Relaxed structures: Ag5Ge2O6

One point defect at a time was put into Ag5Ge2O6: Ag vacancy (10-fold site); Ge-on-Ag antisite (10-fold site). The perfect cell has 39 atoms. Its lattice was held, and the atoms relaxed.

Ag5Ge2O6 (P-31m), relaxed in r2SCAN:
{"group": "P-31m", "cell": {"a": 5.332, "c": 6.578}, "sites": [["Ag", "2e", 0, 0, 0.2081], ["Ag", "3f", 0, 0.5, 0], ["Ge", "2d", "1/3", "2/3", 0.5], ["O", "6k", 0, 0.4028, 0.3387]]}

Ag5Ge2O6 (P-31m), relaxed in PBEsol:
{"group": "P-31m", "cell": {"a": 5.331, "c": 6.522}, "sites": [["Ag", "2e", 0, 0, 0.2067], ["Ag", "3f", 0, 0.5, 0], ["Ge", "2d", "1/3", "2/3", 0.5], ["O", "6k", 0, 0.4006, 0.3366]]}

Ag5Ge2O6 (P-31m), relaxed in r2SCAN+D3(BJ)-ATM:
{"group": "P-31m", "cell": {"a": 5.319, "c": 6.56}, "sites": [["Ag", "2e", 0, 0, 0.208], ["Ag", "3f", 0, 0.5, 0], ["Ge", "2d", "1/3", "2/3", 0.5], ["O", "6k", 0, 0.4025, 0.3386]]}

A neutral Ag vacancy (10-fold site) in Ag5Ge2O6 (P-31m), 39-atom cell, relaxed in r2SCAN:
{"group": "C2/m", "cell": {"a": 14.195, "b": 9.235, "c": 8.467, "beta": 118.91}, "sites": [["Ag", "4e", 0.25, 0.25, 0], ["Ag", "4i", 0.0707, 0, 0.4306], ["Ag", "4i", 0.099, 0.5, 0.9086], ["Ag", "4i", 0.1588, 0, 0.8169], ["Ag", "4i", 0.2406, 0.5, 0.7642], ["Ag", "8j", 0.0839, 0.2745, 0.6626], ["Ge", "4g", 0, 0.1683, 0], ["Ge", "8j", 0.167, 0.3365, 0.3367], ["O", "4i", 0.0213, 0, 0.8812], ["O", "4i", 0.1504, 0.5, 0.4567], ["O", "4i", 0.1915, 0.5, 0.2154], ["O", "8j", 0.0128, 0.3011, 0.1908], ["O", "8j", 0.1519, 0.2036, 0.1446], ["O", "8j", 0.1789, 0.2049, 0.5234]]}

A neutral Ag vacancy (10-fold site) in Ag5Ge2O6 (P-31m), 39-atom cell, relaxed in PBEsol:
{"group": "C2/m", "cell": {"a": 14.092, "b": 9.234, "c": 8.424, "beta": 118.51}, "sites": [["Ag", "4e", 0.25, 0.25, 0], ["Ag", "4i", 0.0701, 0, 0.4316], ["Ag", "4i", 0.1003, 0.5, 0.908], ["Ag", "4i", 0.1597, 0, 0.8196], ["Ag", "4i", 0.2391, 0.5, 0.764], ["Ag", "8j", 0.0837, 0.2709, 0.6633], ["Ge", "4g", 0, 0.1684, 0], ["Ge", "8j", 0.1671, 0.3367, 0.3369], ["O", "4i", 0.0212, 0, 0.8789], ["O", "4i", 0.1512, 0.5, 0.4591], ["O", "4i", 0.1917, 0.5, 0.2131], ["O", "8j", 0.0116, 0.3027, 0.1909], ["O", "8j", 0.1529, 0.2025, 0.1451], ["O", "8j", 0.1777, 0.2042, 0.5235]]}

A neutral Ag vacancy (10-fold site) in Ag5Ge2O6 (P-31m), 39-atom cell, relaxed in r2SCAN+D3(BJ)-ATM:
{"group": "C2/m", "cell": {"a": 14.157, "b": 9.212, "c": 8.445, "beta": 118.9}, "sites": [["Ag", "4e", 0.25, 0.25, 0], ["Ag", "4i", 0.0706, 0, 0.4303], ["Ag", "4i", 0.0992, 0.5, 0.9085], ["Ag", "4i", 0.1588, 0, 0.8166], ["Ag", "4i", 0.2408, 0.5, 0.7645], ["Ag", "8j", 0.084, 0.2749, 0.6624], ["Ge", "4g", 0, 0.1683, 0], ["Ge", "8j", 0.1668, 0.3365, 0.3368], ["O", "4i", 0.0214, 0, 0.881], ["O", "4i", 0.1498, 0.5, 0.457], ["O", "4i", 0.1912, 0.5, 0.2155], ["O", "8j", 0.0126, 0.3012, 0.1907], ["O", "8j", 0.152, 0.2036, 0.1448], ["O", "8j", 0.1788, 0.2044, 0.5232]]}

A neutral Ge-on-Ag antisite (10-fold site) in Ag5Ge2O6 (P-31m), 39-atom cell, relaxed in r2SCAN:
{"group": "C2/m", "cell": {"a": 14.195, "b": 9.235, "c": 8.467, "beta": 118.91}, "sites": [["Ag", "4e", 0.25, 0.25, 0], ["Ag", "4i", 0.0688, 0, 0.4305], ["Ag", "4i", 0.0949, 0.5, 0.8985], ["Ag", "4i", 0.1608, 0, 0.8241], ["Ag", "4i", 0.2336, 0.5, 0.7581], ["Ag", "8j", 0.0832, 0.2611, 0.6643], ["Ge", "2d", 0, 0.5, 0.5], ["Ge", "4g", 0, 0.1675, 0], ["Ge", "8j", 0.169, 0.333, 0.3314], ["O", "4i", 0.0217, 0, 0.882], ["O", "4i", 0.1421, 0.5, 0.4419], ["O", "4i", 0.1922, 0.5, 0.2104], ["O", "8j", 0.0178, 0.2981, 0.1829], ["O", "8j", 0.1581, 0.2, 0.1423], ["O", "8j", 0.1803, 0.1962, 0.5161]]}

A neutral Ge-on-Ag antisite (10-fold site) in Ag5Ge2O6 (P-31m), 39-atom cell, relaxed in PBEsol:
{"group": "C2/m", "cell": {"a": 14.092, "b": 9.234, "c": 8.424, "beta": 118.51}, "sites": [["Ag", "4e", 0.25, 0.25, 0], ["Ag", "4i", 0.0681, 0, 0.4306], ["Ag", "4i", 0.0965, 0.5, 0.8995], ["Ag", "4i", 0.1611, 0, 0.8236], ["Ag", "4i", 0.2343, 0.5, 0.7608], ["Ag", "8j", 0.0831, 0.2611, 0.6645], ["Ge", "2d", 0, 0.5, 0.5], ["Ge", "4g", 0, 0.1675, 0], ["Ge", "8j", 0.1688, 0.3333, 0.3319], ["O", "4i", 0.0216, 0, 0.8798], ["O", "4i", 0.1431, 0.5, 0.4464], ["O", "4i", 0.1915, 0.5, 0.2092], ["O", "8j", 0.0162, 0.2998, 0.1837], ["O", "8j", 0.1582, 0.1992, 0.1428], ["O", "8j", 0.1791, 0.1963, 0.5168]]}

A neutral Ge-on-Ag antisite (10-fold site) in Ag5Ge2O6 (P-31m), 39-atom cell, relaxed in r2SCAN+D3(BJ)-ATM:
{"group": "C2/m", "cell": {"a": 14.157, "b": 9.212, "c": 8.445, "beta": 118.9}, "sites": [["Ag", "4e", 0.25, 0.25, 0], ["Ag", "4i", 0.0686, 0, 0.4303], ["Ag", "4i", 0.0951, 0.5, 0.8986], ["Ag", "4i", 0.161, 0, 0.824], ["Ag", "4i", 0.2338, 0.5, 0.7584], ["Ag", "8j", 0.0832, 0.2609, 0.6643], ["Ge", "2d", 0, 0.5, 0.5], ["Ge", "4g", 0, 0.1674, 0], ["Ge", "8j", 0.1688, 0.333, 0.3315], ["O", "4i", 0.0216, 0, 0.8818], ["O", "4i", 0.1421, 0.5, 0.4425], ["O", "4i", 0.1917, 0.5, 0.2102], ["O", "8j", 0.0174, 0.2982, 0.183], ["O", "8j", 0.158, 0.1999, 0.1425], ["O", "8j", 0.1802, 0.1962, 0.5162]]}
